Relaxed structures from a DFT study of interstitial H in amorphous InGaZnO4 of low density (5.53 g/cm³)

They can include metastable forms and reference structures, such as a clean host or a free molecule. Learned potentials proposed many of the starting structures, and made any amorphous part.

A periodic cell (24 Ga, 1 H, 24 In, 96 O and 24 Zn atoms, charge +1), relaxed in r2SCAN:
169
Lattice="13.0894 0 0 0 13.0894 0 0 0 13.0894" pbc="T T T"
Ga 4.042 0.829 0.037
O 8.026 9.534 0.117
Ga 9.574 2.556 0.188
Zn 3.685 4.111 0.241
O 9.769 6.929 0.233
O 11.536 12.007 0.195
O 9.565 4.361 0.333
In 9.729 10.766 0.316
In 13.004 10.341 0.461
O 4.8 2.428 0.558
O 1.822 3.612 0.653
Zn 11.491 7.621 0.666
O 4.244 10.476 0.785
O 13.002 6.262 0.892
O 5.332 7.97 0.994
Zn 5.757 11.674 1.014
O 1.436 8.961 1.243
O 2.925 0.062 1.298
Ga 6.476 2.025 1.265
O 11.262 9.463 1.428
Zn 2.597 11.065 1.448
O 0.105 1.185 1.475
Zn 7.255 8.583 1.542
O 10.413 1.864 1.613
O 4.257 5.193 1.935
O 9.268 12.075 1.889
O 6.28 0.31 1.986
In 9.296 5.718 2.012
Ga 5.584 6.451 2.048
O 0.8 11.522 1.988
In 11.285 0.018 2.109
Ga 1.101 2.635 2.057
O 7.425 6.653 2.092
O 6.548 10.409 2.342
Zn 4.706 9.317 2.399
O 12.762 3.702 2.681
O 6.278 3.129 2.762
Zn 4.203 3.429 2.922
In 12.923 5.759 2.939
O 10.983 6.787 2.932
Ga 11.099 2.899 2.996
Ga 8.08 11.239 2.984
Zn 1.613 8.653 3.15
O 2.555 2.341 3.155
Zn 2.794 0.433 3.282
O 3.099 9.873 3.298
O 9.814 4.138 3.413
In 11.169 9.637 3.495
O 9.034 9.743 3.47
O 1.522 6.781 3.628
O 4.89 7.389 3.625
O 11.642 11.692 3.632
Ga 0.373 11.472 3.746
Ga 5.909 0.137 3.755
Zn 3.313 6.163 3.804
O 11.426 1.364 3.973
O 4.298 12.501 4.015
O 0.248 9.659 4.341
O 7.408 12.266 4.435
Ga 6.681 3.041 4.558
O 3.76 4.391 4.608
O 1.656 12.396 4.632
Ga 10.939 6.694 4.841
O 5.625 1.566 4.935
O 7.484 7.688 4.962
O 12.472 5.714 5.082
Ga 5.705 8.087 5.148
Ga 8.791 8.921 5.105
In 3.517 10.863 5.056
O 8.246 2.232 5.197
O 10.63 8.49 5.208
O 6.504 4.63 5.436
O 5.367 9.859 5.465
In 9.384 3.91 5.603
O 9.486 5.927 5.564
Ga 11.512 1.234 5.799
Zn 1.195 6.372 5.792
In 8.453 0.282 5.91
Zn 2.637 3.396 5.898
Ga 4.709 5.261 6.011
O 3.133 6.575 6.025
Ga 0.647 9.671 6.249
Zn 6.704 10.965 6.236
O 11.034 2.982 6.279
O 2.758 1.597 6.352
O 8.361 10.091 6.406
In 7.612 6.189 6.546
O 2.46 9.75 6.494
O 10.348 13.043 6.476
In 4.636 0.851 6.614
O 5.574 6.868 6.615
O 0.308 7.928 6.7
In 1.447 13.051 6.66
O 12.972 1.306 6.876
O 1.297 4.523 6.901
O 12.995 11.257 6.887
O 3.61 12.135 6.857
O 6.743 12.851 7.075
In 12.457 4.004 7.302
O 4.195 4.135 7.344
Zn 3.818 7.513 7.581
O 8.573 4.468 7.664
O 8.505 7.348 8.007
Ga 12.214 7.564 7.993
O 11.618 5.813 8.081
Zn 8.988 9.197 8.088
In 11.256 11.437 8.062
In 3.376 10.66 8.311
Zn 2.545 4.671 8.429
O 11.078 8.964 8.382
O 4.687 9.058 8.425
O 5.072 1.374 8.648
O 9.322 11.083 8.631
O 1.434 0.134 8.833
H 10.351 0.774 8.788
Ga 6.663 0.409 8.861
In 9.673 5.916 8.892
Zn 12.906 1.262 9.014
Zn 4.894 3.424 9.03
O 2.815 6.537 9.139
O 11.105 0.299 9.164
O 12.245 3.065 9.21
Zn 8.042 3.423 9.246
O 1.707 10.013 9.326
O 7.976 1.492 9.549
O 3.027 3.209 9.62
O 13.073 7.562 9.687
In 3.058 1.159 9.778
Zn 1.85 8.21 9.794
O 6.39 4.145 9.912
Ga 5.761 8.724 9.893
O 3.648 12.124 9.924
O 7.587 9.052 10.039
O 6.606 12.079 10.006
O 12.088 11.113 10.124
O 9.584 4.288 10.372
O 5.283 7.024 10.381
In 8.385 10.98 10.424
In 1.043 11.695 10.352
In 11.593 9.027 10.487
Zn 12.888 5.913 10.576
Ga 11.171 3.296 10.668
O 10.206 6.951 10.69
Ga 3.425 6.341 10.945
Ga 5.058 11.708 11.019
O 0.037 0.527 11.137
Ga 6.146 5.531 11.07
O 5.199 9.906 11.204
In 11.19 12.882 11.324
Zn 8.178 1.002 11.422
O 9.93 9.785 11.473
O 1.551 5.816 11.611
O 2.918 8.048 11.636
O 10.39 1.927 11.685
O 12.03 4.612 11.657
O 7.744 6.13 11.725
O 9.128 12.425 11.742
O 2.775 1.086 11.838
In 8.577 8.108 11.754
O 4.472 5.146 11.909
Ga 9.585 5.528 11.95
O 12.63 8.607 12.277
O 1.347 11.389 12.39
O 5.377 12.772 12.487
Zn 4.329 8.968 12.661
Zn 0.476 4.597 12.873
In 1.295 7.517 12.906
In 1.125 0.326 12.998
O 7.808 1.996 13.069

A periodic cell (24 Ga, 1 H, 24 In, 96 O and 24 Zn atoms, charge +1), relaxed in HSE06:
169
Lattice="13.0894 0 0 0 13.0894 0 0 0 13.0894" pbc="T T T"
Ga 4.037 0.823 0.022
O 8.059 9.503 0.123
Ga 9.568 2.546 0.186
Zn 3.712 4.109 0.238
O 9.767 6.909 0.223
O 11.523 12 0.194
O 9.533 4.349 0.316
In 9.729 10.757 0.314
O 4.812 2.413 0.527
In 12.991 10.346 0.47
O 1.837 3.606 0.637
Zn 11.477 7.614 0.697
O 4.239 10.472 0.794
O 13.021 6.273 0.898
O 5.334 7.971 1.014
Zn 5.743 11.677 1.018
O 1.424 8.977 1.24
O 2.925 0.056 1.283
Ga 6.465 2.013 1.27
O 11.261 9.468 1.446
Zn 2.584 11.06 1.431
O 0.117 1.185 1.45
Zn 7.251 8.572 1.536
O 10.433 1.867 1.601
O 4.28 5.182 1.926
O 9.272 12.067 1.877
O 6.269 0.304 1.999
Ga 1.11 2.635 2.036
In 9.287 5.694 1.992
O 0.792 11.52 1.99
In 11.285 0.025 2.095
Ga 5.586 6.449 2.06
O 7.427 6.631 2.089
O 6.556 10.41 2.334
Zn 4.703 9.324 2.403
O 12.775 3.707 2.661
O 6.256 3.096 2.78
Zn 4.187 3.451 2.942
In 12.938 5.757 2.933
O 10.978 6.738 2.892
Ga 11.117 2.901 2.986
Ga 8.075 11.253 2.975
O 2.555 2.337 3.134
Zn 1.598 8.672 3.148
Zn 2.79 0.43 3.272
O 3.1 9.874 3.314
O 9.82 4.126 3.398
In 11.154 9.687 3.5
O 9.033 9.776 3.488
O 1.523 6.793 3.616
O 4.9 7.381 3.638
O 11.648 11.718 3.622
Ga 0.374 11.484 3.745
Ga 5.905 0.136 3.766
Zn 3.31 6.194 3.855
O 11.442 1.373 3.963
O 4.294 12.511 4.034
O 0.233 9.68 4.345
O 7.415 12.278 4.429
Ga 6.679 3.04 4.569
O 3.747 4.401 4.627
O 1.646 12.405 4.641
Ga 10.929 6.687 4.794
O 5.66 1.545 4.974
O 7.486 7.679 4.961
O 12.477 5.747 5.051
Ga 8.789 8.912 5.092
In 3.523 10.862 5.06
O 8.254 2.259 5.196
Ga 5.713 8.085 5.156
O 10.625 8.48 5.156
O 6.492 4.624 5.45
O 9.489 5.919 5.543
O 5.37 9.856 5.466
In 9.415 3.91 5.593
Ga 11.511 1.241 5.789
Zn 1.184 6.387 5.802
In 8.435 0.314 5.894
Zn 2.633 3.409 5.94
Ga 4.71 5.262 6.021
O 3.133 6.583 6.035
O 11.081 3.01 6.244
Ga 0.636 9.682 6.247
Zn 6.72 10.958 6.241
O 2.761 1.598 6.359
O 8.351 10.045 6.413
O 10.316 0.001 6.469
In 7.622 6.176 6.533
O 2.442 9.79 6.494
In 4.626 0.843 6.615
O 5.583 6.862 6.615
O 0.304 7.944 6.717
In 1.452 13.058 6.659
O 12.961 1.272 6.878
O 1.277 4.53 6.934
O 12.969 11.246 6.901
O 3.611 12.137 6.854
O 6.768 12.842 7.079
In 12.451 4.005 7.342
O 4.179 4.155 7.357
Zn 3.841 7.494 7.609
O 8.599 4.462 7.651
O 8.499 7.315 8.005
Ga 12.22 7.564 8.009
O 11.623 5.814 8.097
Zn 8.99 9.168 8.086
In 11.258 11.42 8.078
In 3.374 10.671 8.309
O 11.072 8.942 8.402
O 4.685 9.075 8.432
Zn 2.543 4.674 8.455
O 5.083 1.368 8.627
O 9.335 11.062 8.62
O 1.44 0.117 8.837
H 10.357 0.742 8.771
Ga 6.672 0.409 8.852
In 9.677 5.909 8.888
Zn 12.893 1.239 9.004
Zn 4.891 3.406 9.025
O 11.099 0.272 9.164
O 12.223 3.042 9.211
Zn 8.041 3.431 9.241
O 2.816 6.546 9.159
O 1.735 10.032 9.354
O 7.958 1.503 9.559
O 3.028 3.175 9.611
O 13.07 7.576 9.702
In 3.06 1.139 9.773
Zn 1.847 8.225 9.823
O 6.385 4.171 9.883
Ga 5.764 8.739 9.894
O 3.702 12.139 9.891
O 7.589 9.059 10.042
O 6.641 12.098 10.02
O 12.08 11.098 10.127
O 9.589 4.292 10.37
O 5.279 7.047 10.388
In 8.407 10.977 10.405
In 1.014 11.69 10.354
In 11.586 9.025 10.498
Zn 12.884 5.928 10.598
Ga 11.17 3.296 10.679
O 10.19 6.942 10.684
Ga 6.138 5.544 11.05
Ga 3.423 6.362 10.961
Ga 5.083 11.715 11.006
O 0.022 0.507 11.134
O 5.211 9.918 11.206
In 11.182 12.882 11.33
Zn 8.158 0.983 11.427
O 9.928 9.782 11.469
O 1.548 5.848 11.621
O 10.393 1.926 11.689
O 12.051 4.596 11.651
O 7.73 6.142 11.716
O 2.914 8.056 11.66
In 8.585 8.106 11.744
O 9.136 12.414 11.726
O 2.77 1.06 11.824
O 4.472 5.154 11.89
Ga 9.553 5.526 11.942
O 12.616 8.617 12.288
O 1.318 11.394 12.386
O 5.372 12.767 12.483
Zn 4.345 8.975 12.663
Zn 0.495 4.611 12.875
In 1.28 7.539 12.911
In 1.127 0.324 12.982
O 7.809 1.972 13.088

A periodic cell (24 Ga, 24 In, 96 O and 24 Zn atoms), relaxed in r2SCAN:
168
Lattice="13.0894 0 0 0 13.0894 0 0 0 13.0894" pbc="T T T"
Ga 4.073 0.813 0.046
O 8.037 9.523 0.124
Ga 9.585 2.551 0.196
Zn 3.692 4.095 0.233
O 9.767 6.917 0.228
O 11.541 12.011 0.158
O 9.556 4.355 0.334
In 9.724 10.79 0.269
In 12.994 10.336 0.434
O 4.816 2.418 0.577
Zn 11.482 7.628 0.639
O 1.829 3.615 0.657
O 4.255 10.451 0.784
O 12.99 6.251 0.874
O 5.348 7.962 0.996
Zn 5.769 11.652 1.006
O 1.426 8.945 1.234
O 2.957 0.038 1.308
Ga 6.498 2.012 1.273
O 11.261 9.466 1.407
Zn 2.585 11.033 1.395
O 0.135 1.171 1.49
O 10.433 1.868 1.619
Zn 7.275 8.582 1.554
O 4.276 5.182 1.925
O 9.276 12.079 1.872
O 6.279 0.297 1.991
In 9.305 5.713 2.003
Ga 5.598 6.444 2.046
O 0.802 11.505 1.977
In 11.307 0.016 2.08
Ga 1.116 2.632 2.06
O 7.436 6.648 2.101
Zn 4.71 9.308 2.401
O 6.551 10.411 2.35
O 12.778 3.708 2.672
O 6.303 3.123 2.766
Zn 4.225 3.418 2.911
In 12.928 5.771 2.92
O 10.978 6.794 2.916
Ga 11.12 2.901 3.002
Ga 8.091 11.248 2.973
O 2.576 2.332 3.147
Zn 1.607 8.659 3.144
Zn 2.802 0.418 3.289
O 3.104 9.865 3.299
O 9.833 4.141 3.418
O 9.027 9.734 3.444
In 11.166 9.64 3.472
O 1.541 6.78 3.599
O 4.896 7.382 3.621
O 11.647 11.689 3.606
Ga 0.376 11.464 3.736
Ga 5.923 0.125 3.763
Zn 3.321 6.155 3.79
O 11.473 1.363 3.955
O 4.31 12.507 4.058
O 0.244 9.657 4.349
O 7.429 12.268 4.437
Ga 6.705 3.035 4.563
O 3.772 4.386 4.592
O 1.657 12.389 4.626
Ga 10.945 6.706 4.825
O 5.649 1.563 4.939
O 12.49 5.75 5.042
O 7.483 7.673 4.952
Ga 5.708 8.08 5.147
Ga 8.784 8.916 5.079
In 3.506 10.851 5.062
O 8.271 2.235 5.203
O 10.625 8.5 5.185
O 6.513 4.629 5.429
O 5.364 9.851 5.464
In 9.404 3.922 5.614
O 9.504 5.942 5.576
Ga 11.525 1.237 5.78
Zn 1.196 6.369 5.776
In 8.461 0.288 5.935
Zn 2.642 3.381 5.874
Ga 4.712 5.25 6.003
O 3.133 6.563 6.021
O 11.06 2.988 6.245
Zn 6.705 10.958 6.242
O 2.755 1.575 6.301
Ga 0.616 9.685 6.274
O 8.348 10.062 6.394
O 10.378 13.001 6.376
In 7.614 6.181 6.549
O 2.438 9.754 6.5
In 4.627 0.834 6.595
O 5.572 6.857 6.609
O 0.317 7.923 6.704
In 1.436 13.042 6.666
O 12.988 1.348 6.859
O 1.308 4.506 6.876
O 12.99 11.288 6.896
O 3.615 12.12 6.863
O 6.75 12.845 7.079
In 12.51 3.883 7.347
O 4.2 4.108 7.323
O 8.585 4.454 7.649
Zn 3.821 7.499 7.58
O 8.473 7.322 8.031
Ga 12.254 7.466 7.998
Zn 9.076 9.154 8.034
O 11.657 5.715 8.09
In 11.245 11.706 8.088
In 3.378 10.651 8.318
Zn 2.551 4.652 8.411
O 11.043 8.764 8.404
O 4.692 9.045 8.417
O 5.037 1.352 8.634
O 9.379 11.015 8.604
O 1.44 0.122 8.828
Ga 6.629 0.395 8.874
In 9.7 5.909 8.875
Zn 12.856 1.201 9.038
Zn 4.897 3.401 9.018
O 2.832 6.509 9.133
O 11.13 0.363 9.216
Zn 8.051 3.409 9.233
O 12.376 3.079 9.288
O 1.73 9.985 9.344
O 7.866 1.514 9.601
O 3.033 3.203 9.614
O 0.018 7.491 9.692
In 3.035 1.151 9.791
Zn 1.856 8.18 9.794
O 6.391 4.171 9.858
Ga 5.764 8.712 9.89
O 3.64 12.114 9.939
O 6.588 12.017 9.957
O 7.578 9.034 10.063
O 12.125 11.044 10.124
O 9.593 4.257 10.347
O 5.279 7.017 10.39
In 11.595 8.996 10.448
In 8.405 10.961 10.374
In 1.051 11.67 10.367
Ga 11.168 3.247 10.649
Zn 12.896 5.829 10.555
O 10.208 6.906 10.695
Ga 3.426 6.309 10.944
Ga 5.062 11.687 11.013
Ga 6.156 5.524 11.053
O 0.107 0.473 11.193
O 5.17 9.885 11.197
In 11.207 12.869 11.235
Zn 8.244 0.996 11.414
O 9.933 9.753 11.455
O 1.557 5.778 11.611
O 2.92 8.012 11.643
O 10.379 1.913 11.7
O 12.001 4.578 11.675
O 7.748 6.106 11.729
O 9.121 12.385 11.731
In 8.581 8.092 11.754
O 2.81 1.095 11.858
O 4.484 5.117 11.898
Ga 9.601 5.504 11.936
O 12.626 8.592 12.259
O 1.405 11.345 12.413
O 5.397 12.748 12.483
Zn 4.333 8.939 12.66
Zn 0.462 4.574 12.873
In 1.281 7.5 12.889
In 1.159 0.296 13.018
O 7.826 1.976 13.084

A periodic cell (24 Ga, 1 H, 24 In, 96 O and 24 Zn atoms, charge -1), relaxed in r2SCAN:
169
Lattice="13.0894 0 0 0 13.0894 0 0 0 13.0894" pbc="T T T"
Ga 3.976 0.819 0.12
O 7.645 2.247 0.173
Zn 3.599 4.13 0.167
O 9.857 6.935 0.228
O 8.093 9.479 0.169
Ga 9.398 2.556 0.335
In 9.749 10.802 0.334
O 11.602 12.05 0.307
O 9.594 4.385 0.434
In 13.002 10.329 0.512
O 1.731 3.679 0.62
O 4.637 2.453 0.666
Zn 11.511 7.677 0.799
O 4.287 10.458 0.844
O 12.998 6.293 0.921
O 5.365 7.985 1.003
Zn 5.782 11.708 1.091
O 1.487 8.938 1.232
O 2.906 0.015 1.399
Ga 6.354 2.1 1.354
O 0.072 1.186 1.472
O 11.271 9.504 1.543
Zn 2.617 11.035 1.457
Zn 7.242 8.608 1.575
O 10.244 1.847 1.806
O 4.192 5.265 1.92
Ga 1.056 2.651 2.012
In 9.314 5.759 2.002
Ga 5.583 6.457 2.041
O 0.832 11.475 2.032
O 9.31 12.028 1.998
O 6.134 0.365 2.095
O 7.426 6.667 2.141
In 11.251 0.045 2.196
Zn 4.731 9.316 2.447
O 6.604 10.448 2.397
O 12.742 3.731 2.636
O 6.048 3.163 2.865
Zn 4.06 3.47 2.884
O 10.991 6.88 2.933
Ga 11.098 2.92 3.031
In 12.916 5.777 2.951
Zn 1.644 8.683 3.138
Ga 8.1 11.301 3.131
O 2.473 2.349 3.15
Zn 2.744 0.444 3.354
O 3.135 9.934 3.361
O 9.973 4.299 3.469
O 1.525 6.81 3.607
O 4.908 7.429 3.618
In 11.159 9.72 3.624
Zn 3.307 6.174 3.75
O 11.71 11.736 3.727
O 9.056 9.896 3.803
Ga 0.426 11.459 3.795
Ga 5.931 0.19 3.875
O 11.552 1.411 4.026
O 0.345 9.65 4.414
O 4.294 12.731 4.386
O 7.422 12.352 4.543
Ga 6.626 3.203 4.579
O 3.688 4.404 4.614
O 1.681 12.406 4.678
Ga 10.925 6.721 4.828
O 8.29 2.503 4.958
O 12.48 5.776 5.059
O 7.54 7.759 5.063
Ga 5.755 8.127 5.128
In 3.558 10.863 5.148
O 5.911 1.573 5.223
O 10.694 8.494 5.307
O 6.367 4.773 5.427
Ga 8.868 8.964 5.369
O 5.455 9.916 5.383
In 9.503 4.017 5.609
O 9.459 6.044 5.612
Ga 11.427 1.313 5.843
Zn 1.169 6.367 5.786
Zn 2.639 3.394 5.937
Ga 4.595 5.356 6.03
O 3.08 6.601 5.989
In 7.981 0.767 6.075
O 11.203 3.127 6.217
Ga 0.87 9.579 6.288
Zn 6.774 10.912 6.343
H 10.821 10.97 6.263
O 2.655 1.585 6.393
O 9.944 0.491 6.543
In 4.505 0.74 6.579
In 7.535 6.155 6.563
O 5.505 6.964 6.598
O 2.703 9.48 6.572
O 0.326 7.911 6.813
O 8.311 9.913 6.826
In 1.364 13.001 6.767
O 1.329 4.562 6.927
O 3.425 12.066 6.955
O 12.774 1.12 7.07
O 0.316 11.133 7.059
O 6.444 12.671 7.087
O 4.17 4.162 7.345
In 12.519 4.044 7.412
Zn 3.751 7.764 7.42
O 8.573 4.396 7.553
O 11.444 5.795 7.908
In 11.306 10.89 7.916
Ga 12.12 7.486 7.986
O 8.152 7.05 8.299
O 7.95 1.475 8.417
O 10.822 8.749 8.442
Zn 8.761 8.839 8.356
O 4.829 9.132 8.43
Zn 9.759 0.582 8.497
Zn 2.567 4.692 8.481
In 3.44 10.664 8.472
O 4.991 1.364 8.646
Ga 6.542 0.347 8.822
In 9.608 5.764 8.938
O 9.607 11.795 8.878
O 1.425 0.167 8.962
Zn 4.894 3.4 9.006
Zn 8.021 3.318 9.113
O 2.874 6.563 9.138
Zn 12.907 1.319 9.166
O 12.673 3.539 9.459
O 1.85 9.929 9.508
O 11.009 1.414 9.658
O 3.047 3.21 9.659
O 13.006 7.343 9.663
Zn 1.74 8.084 9.729
In 3.067 1.149 9.867
O 6.429 4.099 9.857
Ga 5.842 8.741 9.911
O 12.134 10.781 9.864
O 7.682 9.163 10.025
O 3.789 12.168 9.966
O 6.699 12.145 10.07
O 9.559 4.119 10.296
In 0.887 11.603 10.341
Zn 13.051 5.45 10.353
O 5.391 7.041 10.434
In 8.539 11.101 10.474
Ga 11.128 3.124 10.641
In 11.568 8.797 10.555
O 10.204 6.899 10.663
Ga 3.528 6.37 10.925
Ga 6.252 5.487 11.053
Ga 5.167 11.733 11.089
O 13.037 0.363 11.175
O 5.288 9.914 11.243
O 9.958 9.707 11.48
In 11.016 0.116 11.566
O 1.524 5.761 11.577
O 11.789 4.685 11.709
O 7.846 6.061 11.728
O 2.974 7.986 11.707
In 8.617 8.04 11.811
O 2.699 1.067 11.922
O 4.525 5.114 11.866
Ga 9.877 5.455 11.995
O 9.201 12.327 11.977
O 10.624 2.095 12.13
O 12.641 8.606 12.338
O 1.337 11.329 12.386
O 5.314 12.767 12.591
Zn 4.348 8.981 12.675
Zn 0.296 4.643 12.894
In 1.292 7.479 12.872
In 1.055 0.226 13.039

A periodic cell (24 Ga, 1 H, 24 In, 96 O and 24 Zn atoms, charge -1), relaxed in HSE06:
169
Lattice="13.0894 0 0 0 13.0894 0 0 0 13.0894" pbc="T T T"
Ga 3.97 0.814 0.109
O 7.645 2.222 0.208
Zn 3.619 4.132 0.169
O 9.863 6.917 0.218
O 8.133 9.451 0.176
Ga 9.39 2.553 0.34
In 9.747 10.803 0.328
O 11.588 12.044 0.315
O 9.558 4.38 0.419
In 12.988 10.33 0.524
O 4.641 2.442 0.644
O 1.738 3.68 0.609
Zn 11.501 7.669 0.826
O 13.014 6.304 0.935
O 4.282 10.457 0.851
O 5.372 7.988 1.021
Zn 5.766 11.714 1.097
O 1.471 8.947 1.231
O 2.904 0.007 1.385
Ga 6.338 2.089 1.364
Zn 2.602 11.029 1.438
O 0.084 1.184 1.451
Zn 7.246 8.603 1.571
O 11.272 9.505 1.567
O 10.276 1.844 1.787
O 4.211 5.26 1.926
Ga 1.063 2.65 1.993
In 9.306 5.733 1.989
O 0.824 11.472 2.034
O 9.316 12.021 1.991
O 6.112 0.36 2.105
Ga 5.589 6.46 2.051
O 7.432 6.647 2.137
In 11.252 0.043 2.19
Zn 4.729 9.324 2.45
O 6.614 10.448 2.39
O 12.752 3.73 2.631
O 6.032 3.131 2.888
Zn 4.053 3.482 2.911
In 12.929 5.768 2.95
O 10.983 6.82 2.902
Ga 11.11 2.916 3.024
O 2.473 2.342 3.129
Zn 1.631 8.69 3.138
Ga 8.094 11.317 3.123
Zn 2.743 0.44 3.348
O 3.137 9.927 3.377
O 9.956 4.265 3.457
O 1.526 6.81 3.602
O 4.919 7.421 3.625
In 11.143 9.766 3.631
O 11.721 11.756 3.722
Zn 3.309 6.182 3.771
O 9.055 9.935 3.823
Ga 0.433 11.463 3.796
Ga 5.922 0.195 3.884
O 11.546 1.417 4.03
O 0.342 9.665 4.42
O 4.292 12.722 4.391
O 7.426 12.377 4.526
Ga 6.612 3.195 4.599
O 3.677 4.408 4.637
O 1.678 12.409 4.683
Ga 10.912 6.71 4.79
O 8.272 2.508 4.991
O 12.477 5.792 5.041
O 7.547 7.761 5.063
Ga 5.764 8.12 5.128
O 5.901 1.564 5.237
In 3.565 10.858 5.152
O 10.683 8.483 5.253
O 6.357 4.764 5.444
Ga 8.869 8.969 5.362
O 5.454 9.905 5.391
In 9.515 4.002 5.603
O 9.454 6.02 5.577
Ga 11.433 1.317 5.844
Zn 1.165 6.377 5.792
Zn 2.639 3.397 5.983
Ga 4.592 5.359 6.044
O 3.085 6.607 5.994
In 7.986 0.755 6.066
O 11.217 3.132 6.226
Ga 0.871 9.588 6.285
H 10.838 10.95 6.262
O 2.663 1.575 6.399
Zn 6.765 10.893 6.369
O 9.942 0.508 6.538
In 7.547 6.146 6.543
In 4.503 0.727 6.583
O 5.515 6.962 6.593
O 2.701 9.491 6.575
O 0.32 7.925 6.815
O 8.312 9.9 6.824
In 1.368 12.997 6.769
O 1.313 4.569 6.951
O 3.43 12.059 6.953
O 12.775 1.098 7.067
O 0.321 11.137 7.061
O 6.461 12.667 7.085
In 12.506 4.067 7.425
O 4.157 4.178 7.361
Zn 3.765 7.782 7.411
O 8.589 4.401 7.542
O 11.439 5.811 7.907
In 11.312 10.876 7.915
Ga 12.117 7.497 7.986
O 8.163 7.036 8.271
O 7.952 1.475 8.419
O 10.817 8.747 8.439
Zn 8.76 8.825 8.356
O 4.834 9.155 8.437
Zn 9.758 0.585 8.494
Zn 2.566 4.698 8.504
In 3.442 10.676 8.477
O 4.998 1.355 8.632
Ga 6.549 0.348 8.815
In 9.608 5.766 8.931
O 9.641 11.794 8.884
O 1.425 0.152 8.973
Zn 4.889 3.384 9.007
Zn 8.015 3.328 9.098
Zn 12.896 1.306 9.157
O 2.873 6.575 9.16
O 12.652 3.553 9.454
O 1.88 9.943 9.534
O 11.007 1.414 9.666
O 3.045 3.18 9.652
O 12.995 7.362 9.661
Zn 1.731 8.093 9.738
O 6.423 4.109 9.849
O 12.158 10.736 9.839
In 3.066 1.133 9.863
Ga 5.848 8.758 9.913
O 3.833 12.181 9.943
O 7.688 9.17 10.023
O 6.727 12.156 10.069
O 9.559 4.13 10.283
In 0.869 11.591 10.346
Zn 13.015 5.474 10.372
O 5.395 7.061 10.437
In 8.561 11.1 10.458
Ga 11.118 3.129 10.635
In 11.564 8.795 10.558
O 10.203 6.897 10.653
Ga 3.544 6.401 10.931
Ga 6.253 5.498 11.039
Ga 5.194 11.743 11.079
O 13.018 0.337 11.177
O 5.3 9.927 11.245
O 9.958 9.705 11.47
In 11.008 0.136 11.586
O 1.49 5.793 11.583
O 11.773 4.679 11.715
O 7.844 6.077 11.71
O 2.974 7.986 11.738
In 8.637 8.036 11.808
O 2.693 1.044 11.911
O 4.526 5.13 11.854
Ga 9.873 5.451 11.987
O 9.217 12.31 11.964
O 10.598 2.101 12.118
O 12.627 8.616 12.346
O 1.308 11.328 12.388
O 5.308 12.764 12.585
Zn 4.364 8.988 12.679
Zn 0.308 4.666 12.896
In 1.275 7.499 12.874
In 1.056 0.222 13.025
